Relaxed structures: Fm-3m SnTe(110) on I41/amd YPO4(100)

3 cells of SnTe(110) on 2 of YPO4(100), with [001] along [001]; the film is strained by +2.1% and −5.0% in the plane and −1.1% along its normal. The learned potential PET-MAD placed the film on the substrate, for up to three pairs of terminations. DFT then relaxed up to 6 Å on each side of the interface, with the rest of the substrate held and the rest of the film rigid, and the same atoms of each slab alone.

The interface (96 O, 24 P, 30 Sn, 30 Te and 24 Y atoms), relaxed in r2SCAN+rVV10:
204
Lattice="6.0219 0 0 0 13.7222 0 0 0 56" pbc="T T F"
O 5.505 0 7.259
O 5.03 3.429 7.259
O 5.505 6.861 7.259
O 5.03 10.29 7.259
P 4.497 0 8.381
O 3.492 1.186 8.37
O 1.023 2.244 8.37
P 0.017 3.431 8.38
O 1.021 4.618 8.366
O 3.493 5.674 8.367
P 4.497 6.861 8.381
O 3.492 8.048 8.37
O 1.023 9.105 8.37
P 0.017 10.291 8.38
O 1.021 11.479 8.366
O 3.493 12.535 8.367
Y 1.41 0 8.501
Y 3.103 3.431 8.503
Y 1.41 6.861 8.501
Y 3.103 10.292 8.503
O 5.389 -0.001 9.669
O 5.149 3.432 9.669
O 5.389 6.86 9.669
O 5.149 10.293 9.669
O 2.481 3.433 10.686
O 2.033 6.859 10.687
O 2.481 10.294 10.686
O 2.033 13.721 10.687
P 3.001 0 11.887
Y 6.004 0.001 11.883
O 3.956 1.206 11.888
O 0.559 2.226 11.889
P 1.514 3.431 11.888
Y 4.534 3.432 11.883
O 0.558 4.636 11.891
O 3.958 5.656 11.89
P 3.001 6.861 11.887
Y 6.004 6.862 11.883
O 3.956 8.067 11.888
O 0.559 9.087 11.889
P 1.514 10.292 11.888
Y 4.534 10.293 11.883
O 0.558 11.497 11.891
O 3.958 12.517 11.89
O 2.054 0 13.097
O 2.462 3.431 13.097
O 2.054 6.861 13.097
O 2.462 10.292 13.097
O 5.473 0 14.121
O 5.065 3.431 14.121
O 5.473 6.861 14.121
O 5.065 10.292 14.121
Y 1.505 0 15.324
P 4.516 0 15.324
O 3.56 1.204 15.324
O 0.956 2.227 15.324
P 0 3.431 15.324
Y 3.011 3.431 15.324
O 0.956 4.634 15.324
O 3.56 5.658 15.324
Y 1.505 6.861 15.324
P 4.516 6.861 15.324
O 3.56 8.065 15.324
O 0.956 9.088 15.324
P 0 10.292 15.324
Y 3.011 10.292 15.324
O 0.956 11.495 15.324
O 3.56 12.519 15.324
O 5.473 0 16.528
O 5.065 3.431 16.528
O 5.473 6.861 16.528
O 5.065 10.292 16.528
O 2.054 0 17.551
O 2.462 3.431 17.551
O 2.054 6.861 17.551
O 2.462 10.292 17.551
Y 0 0 18.755
P 3.011 0 18.755
O 3.967 1.204 18.755
O 0.549 2.227 18.755
P 1.505 3.431 18.755
Y 4.516 3.431 18.755
O 0.549 4.634 18.755
O 3.967 5.658 18.755
Y 0 6.861 18.755
P 3.011 6.861 18.755
O 3.967 8.065 18.755
O 0.549 9.088 18.755
P 1.505 10.292 18.755
Y 4.516 10.292 18.755
O 0.549 11.495 18.755
O 3.967 12.519 18.755
O 2.054 0 19.958
O 2.462 3.431 19.958
O 2.054 6.861 19.958
O 2.462 10.292 19.958
O 5.473 0 20.982
O 5.065 3.431 20.982
O 5.473 6.861 20.982
O 5.065 10.292 20.982
O 3.565 1.202 22.207
O 0.952 2.229 22.207
Y 3.008 3.433 22.188
P 6.014 3.435 22.198
O 0.954 4.637 22.188
O 3.559 5.658 22.184
Y 1.508 6.862 22.178
P 4.522 6.859 22.193
O 3.566 8.066 22.195
O 0.951 9.087 22.195
Y 3.009 10.291 22.178
P 6.016 10.294 22.193
O 0.958 11.495 22.184
O 3.562 12.516 22.189
Y 1.509 13.72 22.188
P 4.525 13.719 22.198
O 5.047 3.449 23.399
O 5.487 6.851 23.395
O 5.052 10.303 23.395
O 5.491 13.704 23.399
O 2.461 3.499 24.417
O 2.078 6.868 24.398
O 2.439 10.286 24.398
O 2.056 13.655 24.418
O 3.982 1.204 25.517
O 0.535 2.227 25.517
Y 0.039 0.018 25.641
P 3.02 0.004 25.623
P 1.497 3.427 25.623
Y 4.478 3.414 25.64
O 3.998 5.656 25.605
Y 0.047 6.853 25.627
P 3.047 6.868 25.599
O 4.027 8.058 25.607
O 0.49 9.095 25.607
P 1.47 10.285 25.599
Y 4.47 10.301 25.626
O 0.519 11.497 25.605
O 0.509 4.614 25.688
O 4.008 12.539 25.688
O 2.079 0.063 26.832
O 2.438 3.368 26.832
O 2.087 6.901 26.795
O 2.43 10.253 26.795
Te 5.271 1.715 28.628
Te 5.31 6.326 28.776
Te 5.23 10.826 28.776
Sn 2.26 1.715 28.85
Sn 2.288 6.235 29.053
Sn 2.229 10.916 29.054
Sn 5.269 8.576 30.915
Sn 5.307 3.973 30.97
Te 2.259 8.576 31.024
Sn 5.232 13.18 30.968
Te 2.28 3.898 31.11
Te 2.238 13.254 31.109
Te 5.274 6.266 33.217
Te 5.266 10.886 33.217
Sn 2.259 1.715 33.32
Te 5.27 1.715 33.257
Sn 2.265 6.255 33.341
Sn 2.253 10.897 33.341
Te 2.26 4.002 35.486
Sn 5.27 4.002 35.486
Te 2.26 8.576 35.486
Sn 5.27 8.576 35.486
Te 2.26 13.15 35.486
Sn 5.27 13.15 35.486
Sn 2.26 1.715 37.702
Te 5.27 1.715 37.702
Sn 2.26 6.289 37.702
Te 5.27 6.289 37.702
Sn 2.26 10.863 37.702
Te 5.27 10.863 37.702
Te 2.26 4.002 39.919
Sn 5.27 4.002 39.919
Te 2.26 8.576 39.919
Sn 5.27 8.576 39.919
Te 2.26 13.15 39.919
Sn 5.27 13.15 39.919
Sn 2.26 1.715 42.135
Te 5.27 1.715 42.135
Sn 2.26 6.289 42.135
Te 5.27 6.289 42.135
Sn 2.26 10.863 42.135
Te 5.27 10.863 42.135
Te 2.26 4.002 44.351
Sn 5.27 4.002 44.351
Te 2.26 8.576 44.351
Sn 5.27 8.576 44.351
Te 2.26 13.15 44.351
Sn 5.27 13.15 44.351
Te 5.268 1.712 46.632
Te 5.268 6.286 46.632
Te 5.268 10.86 46.632
Sn 2.253 1.722 46.782
Sn 2.253 6.297 46.782
Sn 2.253 10.87 46.782
Sn 5.264 4 48.632
Sn 5.264 8.574 48.632
Sn 5.264 13.148 48.632
Te 2.257 4.009 48.792
Te 2.257 8.583 48.792
Te 2.257 13.157 48.792

The strained slab of Fm-3m SnTe(110) alone (30 Sn and 30 Te atoms), relaxed in r2SCAN+rVV10:
60
Lattice="6.0219 0 0 0 13.7222 0 0 0 33.6" pbc="T T F"
Te 5.274 1.714 6.902
Te 5.274 6.288 6.902
Te 5.274 10.862 6.902
Sn 2.247 1.714 6.98
Sn 2.247 6.288 6.98
Sn 2.247 10.862 6.98
Sn 5.269 4.002 8.887
Sn 5.269 8.576 8.887
Sn 5.269 13.15 8.887
Te 2.262 4.001 9.009
Te 2.262 8.575 9.009
Te 2.262 13.149 9.009
Te 5.272 1.714 11.275
Te 5.272 6.289 11.275
Te 5.272 10.863 11.275
Sn 2.257 1.713 11.358
Sn 2.257 6.287 11.358
Sn 2.257 10.862 11.358
Te 2.26 4.001 13.466
Sn 5.271 4.001 13.466
Te 2.26 8.575 13.466
Sn 5.271 8.575 13.466
Te 2.26 13.149 13.466
Sn 5.271 13.149 13.466
Sn 2.26 1.714 15.682
Te 5.271 1.714 15.682
Sn 2.26 6.288 15.682
Te 5.271 6.288 15.682
Sn 2.26 10.862 15.682
Te 5.271 10.862 15.682
Te 2.26 4.001 17.899
Sn 5.271 4.001 17.899
Te 2.26 8.575 17.899
Sn 5.271 8.575 17.899
Te 2.26 13.149 17.899
Sn 5.271 13.149 17.899
Sn 2.26 1.714 20.115
Te 5.271 1.714 20.115
Sn 2.26 6.288 20.115
Te 5.271 6.288 20.115
Sn 2.26 10.862 20.115
Te 5.271 10.862 20.115
Te 2.26 4.001 22.331
Sn 5.271 4.001 22.331
Te 2.26 8.575 22.331
Sn 5.271 8.575 22.331
Te 2.26 13.149 22.331
Sn 5.271 13.149 22.331
Te 5.269 1.711 24.612
Te 5.269 6.285 24.612
Te 5.269 10.859 24.612
Sn 2.253 1.721 24.762
Sn 2.253 6.295 24.762
Sn 2.253 10.869 24.762
Sn 5.265 3.999 26.612
Sn 5.265 8.573 26.612
Sn 5.265 13.147 26.612
Te 2.257 4.008 26.772
Te 2.257 8.582 26.772
Te 2.257 13.156 26.772
